Relaxed structures from a DFT study of the gas-phase ligand exchange RuCl4 + AlH3 → RuHCl3 + AlH2Cl

They can include metastable forms and fragments. Learned potentials proposed many of the starting structures.

A free molecule (4 Cl and 1 Ru atoms, singlet), relaxed in ωB97X-D3(BJ):
5
pbc="F F F"
Ru 0 -0.001 0
Cl -0.75 1.877 -0.769
Cl -1.581 -1.027 1.061
Cl 0.686 -1.23 -1.643
Cl 1.645 0.382 1.351

A free molecule (4 Cl and 1 Ru atoms, quintet), relaxed in ωB97X-D3(BJ):
5
pbc="F F F"
Ru -0.001 -0.001 -0.001
Cl -1.256 1.57 -0.92
Cl -1.62 -1.01 1.114
Cl 1.317 -0.346 -1.742
Cl 1.56 -0.213 1.55

A free molecule (4 Cl and 1 Ru atoms, triplet), relaxed in ωB97X-D3(BJ):
5
pbc="F F F"
Ru -0.277 -0.097 -0.087
Cl 1.463 -1.235 0.539
Cl -1.496 -0.204 1.738
Cl -0.19 -0.388 -2.264
Cl 0.499 1.924 0.074

A free molecule (3 Cl, 1 H and 1 Ru atoms, singlet), relaxed in ωB97X-D3(BJ):
5
pbc="F F F"
Ru 0.13 0.006 0.02
Cl 0.467 1.939 -0.875
Cl 0.091 -0.128 2.171
Cl 0.681 -1.751 -1.102
H -1.369 -0.066 -0.215

A free molecule (3 Cl, 1 H and 1 Ru atoms, triplet), relaxed in ωB97X-D3(BJ):
5
pbc="F F F"
Ru -0.281 -0.021 0.203
Cl 0.795 -1.481 -1.014
Cl -1.838 0.676 -1.173
Cl 0.643 -0.276 2.174
H 0.682 1.102 -0.19

The products' complex (1 Al, 4 Cl, 3 H and 1 Ru atoms, singlet), relaxed in ωB97X-D3(BJ):
9
pbc="F F F"
Ru 0.094 0.981 -0.419
Cl 0.148 1.222 -2.602
Cl -0.843 2.669 0.713
Cl -0.758 -2.662 1.427
Cl 1.054 0.416 1.79
Al 0.635 -1.354 0.6
H -1.383 0.87 -0.741
H 1.786 -1.789 -0.372
H -0.733 -0.352 -0.396
